Relaxed structures: P63/mmc C(0001) on R-3 CrI3(0001)

25 cells of C(0001) on 3 of CrI3(0001), with [2-1-10] along [01-10]; the film is strained by −2.8% and −2.8% in the plane and −0.5% along its normal. The learned potential PET-MAD placed the film on the substrate, for up to three pairs of terminations. DFT then relaxed up to 6 Å on each side of the interface, with the rest of the substrate held and the rest of the film rigid, and the same atoms of each slab alone.

The strained slab of P63/mmc C(0001) alone (C200), relaxed in r2SCAN+rVV10:
200
Lattice="10.3368 5.9679 0 -10.3368 5.9679 0 0 0 25.6" pbc="T T F"
C -2.273 7.898 7.744
C -4.356 9.105 7.705
C -2.965 9.102 7.683
C -4.355 6.702 7.844
C -2.967 6.7 7.834
C -5.048 7.902 7.769
C -2.281 10.302 7.824
C 5.295 4.332 7.887
C -0.895 7.902 7.929
C 5.984 5.525 8.034
C 7.368 5.527 7.992
C -6.424 7.904 7.952
C -0.209 9.1 8.023
C -0.9 10.296 7.969
C 3.228 3.133 8.067
C 3.919 4.329 8.061
C -5.035 5.518 8.095
C -2.282 5.517 8.071
C -7.105 6.712 8.12
C -0.213 6.713 8.128
C -0.904 0.743 8.248
C -2.971 4.331 8.248
C -6.415 5.518 8.194
C -0.902 5.518 8.176
C -8.482 6.712 8.246
C 8.051 6.711 8.211
C -0.219 11.485 8.159
C 1.167 1.937 8.301
C 1.857 3.13 8.264
C -4.352 4.328 8.27
C -0.216 4.328 8.34
C 1.167 4.324 8.333
C -9.176 5.518 8.253
C 1.852 5.519 8.336
C 3.235 5.513 8.278
C 1.161 6.715 8.308
C 5.301 6.704 8.293
C 1.158 9.101 8.262
C 1.85 10.295 8.313
C -2.97 1.936 8.352
C -0.215 1.936 8.364
C -5.036 3.135 8.429
C -2.283 3.136 8.372
C -0.903 3.133 8.384
C -7.104 4.331 8.37
C 3.92 6.706 8.374
C 1.848 7.909 8.37
C 5.987 7.901 8.391
C 3.23 7.904 8.47
C 3.919 9.103 8.461
C -5.136 7.93 11.236
C -3.752 7.931 11.156
C -3.06 9.131 11.152
C -1.676 9.129 11.244
C 4.514 3.16 11.313
C 5.202 4.359 11.335
C 6.584 4.358 11.253
C -3.062 6.735 11.268
C -0.99 7.931 11.337
C -3.749 5.546 11.432
C 7.272 5.547 11.41
C 8.654 5.549 11.449
C -5.819 6.737 11.386
C -1.68 6.735 11.352
C -0.993 10.323 11.381
C 2.452 1.966 11.545
C 3.141 3.159 11.484
C -5.13 5.543 11.477
C -0.995 5.548 11.535
C 4.521 5.545 11.535
C -7.196 6.74 11.513
C 0.382 7.934 11.521
C 0.382 10.319 11.524
C -0.996 0.769 11.604
C 0.385 0.771 11.625
C 1.074 1.965 11.65
C -5.817 4.356 11.646
C -3.065 4.356 11.591
C -1.685 4.355 11.617
C 2.454 4.351 11.598
C -9.265 5.545 11.6
C -7.884 5.548 11.609
C 0.384 5.547 11.621
C 3.142 5.545 11.623
C 1.07 6.742 11.624
C 5.209 6.738 11.629
C 6.589 6.736 11.582
C 1.071 9.127 11.584
C -3.062 1.963 11.675
C -1.682 1.964 11.674
C -5.13 3.161 11.711
C -3.75 3.16 11.687
C -0.996 3.161 11.697
C 0.385 3.159 11.684
C -7.198 4.354 11.666
C 1.074 4.353 11.665
C 2.451 6.738 11.693
C 3.139 7.933 11.73
C 4.521 7.931 11.732
C 2.449 9.127 11.699
C -0.914 0.772 14.901
C -2.982 1.966 14.901
C -0.226 1.966 14.901
C 1.153 1.966 14.901
C -5.049 3.16 14.901
C -2.293 3.16 14.901
C -0.914 3.16 14.901
C 1.842 3.16 14.901
C 3.22 3.16 14.901
C -7.117 4.353 14.901
C -4.36 4.353 14.901
C -2.982 4.353 14.901
C -0.226 4.353 14.901
C 1.153 4.353 14.901
C 3.909 4.353 14.901
C 5.288 4.353 14.901
C -9.184 5.547 14.901
C -6.428 5.547 14.901
C -5.049 5.547 14.901
C -2.293 5.547 14.901
C -0.915 5.547 14.901
C 1.842 5.547 14.901
C 3.22 5.547 14.901
C 5.976 5.547 14.901
C 7.355 5.547 14.901
C -8.495 6.74 14.901
C -7.117 6.74 14.901
C -4.36 6.74 14.901
C -2.982 6.74 14.901
C -0.226 6.74 14.901
C 1.153 6.74 14.901
C 3.909 6.74 14.901
C 5.287 6.74 14.901
C 8.044 6.74 14.901
C -6.428 7.934 14.901
C -5.049 7.934 14.901
C -2.293 7.934 14.901
C -0.914 7.934 14.901
C 1.842 7.934 14.901
C 3.22 7.934 14.901
C 5.976 7.934 14.901
C -4.36 9.127 14.901
C -2.982 9.127 14.901
C -0.226 9.127 14.901
C 1.153 9.127 14.901
C 3.909 9.127 14.901
C -2.293 10.321 14.901
C -0.914 10.321 14.901
C 1.842 10.321 14.901
C -0.226 11.515 14.901
C -0.94 0.768 18.423
C 0.438 0.769 18.422
C -3.008 1.962 18.423
C -1.629 1.962 18.422
C 1.127 1.962 18.423
C 2.505 1.962 18.422
C -5.075 3.155 18.423
C -3.697 3.156 18.422
C -0.94 3.155 18.423
C 0.438 3.156 18.422
C 3.194 3.155 18.423
C 4.572 3.156 18.422
C -7.142 4.349 18.423
C -5.764 4.349 18.422
C -3.008 4.349 18.423
C -1.629 4.349 18.422
C 1.127 4.349 18.423
C 2.505 4.349 18.422
C 5.262 4.349 18.423
C 6.64 4.349 18.422
C -9.21 5.543 18.423
C -7.832 5.543 18.422
C -5.075 5.543 18.423
C -3.697 5.543 18.422
C -0.94 5.543 18.423
C 0.438 5.543 18.422
C 3.194 5.543 18.423
C 4.572 5.543 18.422
C 7.329 5.543 18.423
C 8.707 5.543 18.422
C -7.142 6.736 18.423
C -5.764 6.737 18.422
C -3.008 6.736 18.423
C -1.629 6.737 18.422
C 1.127 6.736 18.423
C 2.505 6.737 18.422
C 5.262 6.736 18.423
C 6.64 6.737 18.422
C -5.075 7.93 18.423
C -3.697 7.93 18.422
C -0.94 7.93 18.423
C 0.438 7.93 18.422
C 3.194 7.93 18.423
C 4.572 7.93 18.422
C -3.008 9.123 18.423
C -1.629 9.124 18.422
C 1.127 9.123 18.423
C 2.505 9.124 18.422
C -0.94 10.317 18.423
C 0.438 10.317 18.422
